Relaxed crystal structures

Ca2OsSi2 (C2/m), relaxed in r2SCAN:
{"group": "C2/m", "cell": {"a": 10.962, "b": 4.284, "c": 10.274, "beta": 120.81}, "sites": [["Ca", "4i", 0.013, 0, 0.1774], ["Ca", "4i", 0.1858, 0, 0.6038], ["Os", "4i", 0.2752, 0, 0.1243], ["Si", "4i", 0.3392, 0, 0.9346], ["Si", "4i", 0.4898, 0, 0.3733]]}

Dy2RuGe2 (C2/m), relaxed in r2SCAN:
{"group": "C2/m", "cell": {"a": 10.726, "b": 4.271, "c": 10.152, "beta": 118.4}, "sites": [["Dy", "4i", 0.0003, 0, 0.1725], ["Dy", "4i", 0.1838, 0, 0.6122], ["Ru", "4i", 0.2708, 0, 0.1278], ["Ge", "4i", 0.3541, 0, 0.9353], ["Ge", "4i", 0.4881, 0, 0.6242]]}

Pr2IrSi2 (C2/m), relaxed in r2SCAN:
{"group": "C2/m", "cell": {"a": 11.515, "b": 4.254, "c": 10.388, "beta": 119.8}, "sites": [["Pr", "4i", 0.0096, 0, 0.1731], ["Pr", "4i", 0.1831, 0, 0.5976], ["Ir", "4i", 0.2806, 0, 0.1222], ["Si", "4i", 0.3321, 0, 0.9259], ["Si", "4i", 0.4932, 0, 0.368]]}

Dy2RuSi2 (C2/m), relaxed in r2SCAN:
{"group": "C2/m", "cell": {"a": 10.611, "b": 4.207, "c": 10.04, "beta": 119.05}, "sites": [["Dy", "4i", 0.0042, 0, 0.1762], ["Dy", "4i", 0.1866, 0, 0.6081], ["Ru", "4i", 0.2705, 0, 0.1245], ["Si", "4i", 0.3516, 0, 0.9373], ["Si", "4i", 0.4975, 0, 0.6238]]}
